Relaxed surfaces of MnMgLi3Al3O8 (R-3m)

Miller indices refer to the conventional cell with roughly a = 5.7 Å, c = 14.4 Å. A slab's termination, or an adsorbate's site, needn't be the most stable one. Unless it was free, the lattice is the bulk crystal's, which may come from another functional.

A (01-12) slab (18 Al, 18 Li, 6 Mg, 6 Mn and 48 O atoms), relaxed in r2SCAN+U with the first 32 atoms held:
96
Lattice="5.7379 0 0 0 11.8145 0 0 0 24.8363" pbc="T T F"
O 1.494 1.51 11.274
O 4.244 1.51 11.274
O 1.494 7.417 11.274
O 4.244 7.417 11.274
Mg 0 0.167 11.407
Al 2.869 0.167 11.407
Li 0 3.121 11.407
Mn 2.869 3.121 11.407
Mg 0 6.074 11.407
Al 2.869 6.074 11.407
Li 0 9.028 11.407
Mn 2.869 9.028 11.407
O 1.494 4.731 11.539
O 4.244 4.731 11.539
O 1.494 10.639 11.539
O 4.244 10.639 11.539
O 0 0.058 13.417
O 2.869 0.105 13.366
O 0 5.966 13.417
O 2.869 6.013 13.366
Li 1.434 1.727 13.464
Li 4.303 1.727 13.464
O 2.869 3.396 13.511
Al 1.434 4.681 13.464
Al 4.303 4.681 13.464
Li 1.434 7.634 13.464
Li 4.303 7.634 13.464
O 2.869 9.303 13.511
Al 1.434 10.588 13.464
Al 4.303 10.588 13.464
O 0 3.349 13.562
O 0 9.256 13.562
Mn 0 0.045 7.166
O 1.34 4.344 7.247
O 4.398 4.344 7.247
Mn 0 5.952 7.166
O 1.34 10.251 7.247
O 4.398 10.251 7.247
Mg 2.869 3.041 7.297
Mg 2.869 8.948 7.297
O 1.336 1.698 7.418
O 4.401 1.698 7.418
Li 2.869 5.769 7.427
O 1.336 7.605 7.418
O 4.401 7.605 7.418
Li 2.869 11.676 7.427
Al 0 3.089 7.517
Al 0 8.997 7.517
O 2.869 2.841 9.31
O 2.869 8.748 9.31
O 2.869 0.233 9.438
O 0 0.291 9.36
Al 1.437 1.568 9.351
Al 4.301 1.568 9.351
O 0 2.911 9.359
Li 1.421 4.566 9.368
Li 4.317 4.566 9.368
O 2.869 6.14 9.438
O 0 6.199 9.36
Al 1.437 7.475 9.351
Al 4.301 7.475 9.351
O 0 8.819 9.359
Li 1.421 10.474 9.368
Li 4.317 10.474 9.368
O 1.379 4.622 15.393
O 4.359 4.622 15.393
O 1.379 10.529 15.393
O 4.359 10.529 15.393
Li 2.869 0.297 15.502
Al 0 3.282 15.507
Mg 2.869 3.285 15.525
Li 2.869 6.204 15.502
Al 0 9.189 15.507
Mg 2.869 9.192 15.525
Mn 0 0.295 15.557
O 1.372 1.929 15.587
O 4.365 1.929 15.587
Mn 0 6.202 15.557
O 1.372 7.836 15.587
O 4.365 7.836 15.587
O 0 3.186 17.433
O 0 9.093 17.433
Al 1.461 1.832 17.451
Al 4.276 1.832 17.451
Al 1.461 7.739 17.451
Al 4.276 7.739 17.451
O 2.869 0.578 17.574
O 2.869 3.095 17.63
Li 1.501 4.794 17.638
Li 4.237 4.794 17.638
O 2.869 6.486 17.574
O 2.869 9.002 17.63
Li 1.501 10.702 17.638
Li 4.237 10.702 17.638
O 0 0.681 17.736
O 0 6.589 17.736
